Relaxed crystal structures

BaWS4 (I41/a), relaxed in r2SCAN+rVV10:
{"group": "I4_1/a", "origin": 2, "cell": {"a": 6.471, "c": 16.145}, "sites": [["W", "4a", 0, 0.25, 0.125], ["Ba", "4b", 0, 0.25, 0.625], ["S", "16f", 0.1123, -0.0043, 0.2025]]}

BaWS4 (Pnma), relaxed in r2SCAN+rVV10:
{"group": "Pnma", "cell": {"a": 10.598, "b": 6.706, "c": 9.255}, "sites": [["Ba", "4c", 0.1958, 0.25, 0.2132], ["W", "4c", 0.06, 0.25, 0.6917], ["S", "4c", 0.8891, 0.25, 0.5613], ["S", "4c", 0.2355, 0.25, 0.5657], ["S", "8d", 0.0627, -0.0098, 0.8354]]}

KTaW6S14 (P-6), relaxed in r2SCAN+rVV10:
{"group": "P-6", "cell": {"a": 8.452, "c": 8.111}, "sites": [["Ta", "1a", 0, 0, 0], ["K", "1b", 0, 0, 0.5], ["W", "3j", 0.1422, 0.4313, 0], ["W", "3j", 0.4313, 0.287, 0], ["S", "6l", 0.195, 0.2443, 0.1922], ["S", "6l", 0.4761, 0.0961, 0.1923], ["S", "2h", "1/3", "2/3", 0.1926]]}

RbTaW6S14 (P-6), relaxed in r2SCAN+rVV10:
{"group": "P-6", "cell": {"a": 8.451, "c": 8.532}, "sites": [["Ta", "1a", 0, 0, 0], ["Rb", "1b", 0, 0, 0.5], ["W", "3j", 0.1423, 0.4312, 0], ["W", "3j", 0.4311, 0.2871, 0], ["S", "6l", 0.1948, 0.2441, 0.1828], ["S", "6l", 0.476, 0.0961, 0.1827], ["S", "2h", "1/3", "2/3", 0.183]]}

CsTaW6S14 (P-6), relaxed in r2SCAN+rVV10:
{"group": "P-6", "cell": {"a": 8.451, "c": 8.99}, "sites": [["Ta", "1a", 0, 0, 0], ["Cs", "1b", 0, 0, 0.5], ["W", "3j", 0.1424, 0.4311, 0], ["W", "3j", 0.431, 0.287, 0], ["S", "6l", 0.1946, 0.2439, 0.1736], ["S", "6l", 0.476, 0.096, 0.1733], ["S", "2h", "1/3", "2/3", 0.1736]]}

KTaW5S12 (Pm), relaxed in r2SCAN+rVV10:
{"group": "Pm", "cell": {"a": 6.399, "b": 8.15, "c": 8.46, "beta": 100.9}, "sites": [["Ta", "1a", -0.0002, 0, -0.0003], ["K", "1b", 0.0005, 0.5, -0.0001], ["W", "1a", 0.5003, 0, 0.0016], ["W", "1a", 0.831, 0, 0.335], ["W", "1a", 0.336, 0, 0.3345], ["W", "1a", 0.6652, 0, 0.6647], ["W", "1a", 0.1666, 0, 0.6636], ["S", "2c", 0.0566, 0.1913, 0.2277], ["S", "2c", 0.5556, 0.1912, 0.2225], ["S", "2c", 0.8881, 0.1911, 0.5559], ["S", "2c", 0.3892, 0.1915, 0.5544], ["S", "2c", 0.7165, 0.1917, 0.8863], ["S", "2c", 0.2263, 0.1915, 0.8857]]}

RbTaW4S10 (Amm2), relaxed in r2SCAN+rVV10:
{"group": "Amm2", "cell": {"a": 8.535, "b": 16.019, "c": 5.553}, "sites": [["Ta", "2a", 0, 0, 0], ["Rb", "2b", 0.5, 0, -0.0048], ["W", "4d", 0, 0.2015, 0.0017], ["W", "4d", 0, 0.3988, -0.0011], ["S", "4c", 0.1829, 0, 0.3406], ["S", "8f", 0.1825, 0.1999, 0.3327], ["S", "8f", 0.1825, 0.3972, 0.3307]]}

KNbW6S14 (P-6), relaxed in r2SCAN+rVV10:
{"group": "P-6", "cell": {"a": 8.456, "c": 8.097}, "sites": [["Nb", "1a", 0, 0, 0], ["K", "1b", 0, 0, 0.5], ["W", "3j", 0.1426, 0.431, 0], ["W", "3j", 0.4312, 0.2878, 0], ["S", "6l", 0.1959, 0.2455, 0.1929], ["S", "6l", 0.4755, 0.0962, 0.1924], ["S", "2h", "1/3", "2/3", 0.1927]]}

Cs2Ta2W9S22 (Amm2), relaxed in optB88-vdW:
{"group": "Amm2", "cell": {"a": 8.94, "b": 35.453, "c": 5.584}, "sites": [["Ta", "4d", 0, 0.3637, -0.0001], ["Cs", "4e", 0.5, 0.3638, -0.0049], ["W", "2a", 0, 0, 0.0004], ["W", "4d", 0, 0.0901, -0.0008], ["W", "4d", 0, 0.1823, -0.0011], ["W", "4d", 0, 0.272, 0.0015], ["W", "4d", 0, 0.4553, 0.0011], ["S", "4c", 0.1761, 0, 0.333], ["S", "8f", 0.1759, 0.0896, 0.3306], ["S", "8f", 0.1757, 0.183, 0.3308], ["S", "8f", 0.1761, 0.2728, 0.3326], ["S", "8f", 0.176, 0.3638, 0.3408], ["S", "8f", 0.1758, 0.4549, 0.3326]]}

Rb3Ta3W13S32 (P-6), relaxed in r2SCAN:
{"group": "P-6", "cell": {"a": 12.859, "c": 8.749}, "sites": [["Ta", "3j", 0.2503, 0.0001, 0], ["Rb", "3k", 0.2635, 0.0024, 0.5], ["W", "1a", 0, 0, 0], ["W", "3j", 0.7481, -0.0008, 0], ["W", "3j", 0.502, 0.0006, 0], ["W", "3j", 0.2523, 0.5017, 0], ["W", "3j", 0.5017, 0.251, 0], ["S", "6l", 0.3359, 0.1705, 0.1781], ["S", "6l", 0.3355, 0.9146, 0.1775], ["S", "6l", 0.0805, 0.9147, 0.1786], ["S", "6l", 0.5831, 0.1669, 0.1772], ["S", "6l", 0.3332, 0.4169, 0.1775], ["S", "2h", "1/3", "2/3", 0.1779]]}

Rb3Ta3W13S32 (P-6), relaxed in r2SCAN+rVV10:
{"group": "P-6", "cell": {"a": 12.81, "c": 8.542}, "sites": [["Ta", "3j", 0.2503, 0.0001, 0], ["Rb", "3k", 0.2595, 0.0016, 0.5], ["W", "1a", 0, 0, 0], ["W", "3j", 0.7479, -0.0008, 0], ["W", "3j", 0.5021, 0.0007, 0], ["W", "3j", 0.2524, 0.5018, 0], ["W", "3j", 0.5019, 0.2512, 0], ["S", "6l", 0.3361, 0.1708, 0.1826], ["S", "6l", 0.3356, 0.9145, 0.1819], ["S", "6l", 0.0801, 0.9144, 0.1831], ["S", "6l", 0.5831, 0.1669, 0.1822], ["S", "6l", 0.3332, 0.4169, 0.1825], ["S", "2h", "1/3", "2/3", 0.1829]]}

Rb3Ta3W13S32 (P-6m2), relaxed in r2SCAN+rVV10:
{"group": "P-6m2", "cell": {"a": 12.809, "c": 8.552}, "sites": [["Ta", "3j", 0.5, 0.5, 0], ["Rb", "3k", 0.4996, 0.5004, 0.5], ["W", "1a", 0, 0, 0], ["W", "6l", 0.2483, 0.0004, 0], ["W", "3j", 0.2504, 0.7496, 0], ["W", "3j", 0.7507, 0.2493, 0], ["S", "6n", 0.0827, 0.9173, 0.1823], ["S", "6n", 0.8337, 0.1663, 0.1817], ["S", "6n", 0.5847, 0.4153, 0.1828], ["S", "12o", 0.3297, 0.4143, 0.1825], ["S", "2h", "1/3", "2/3", 0.1819]]}
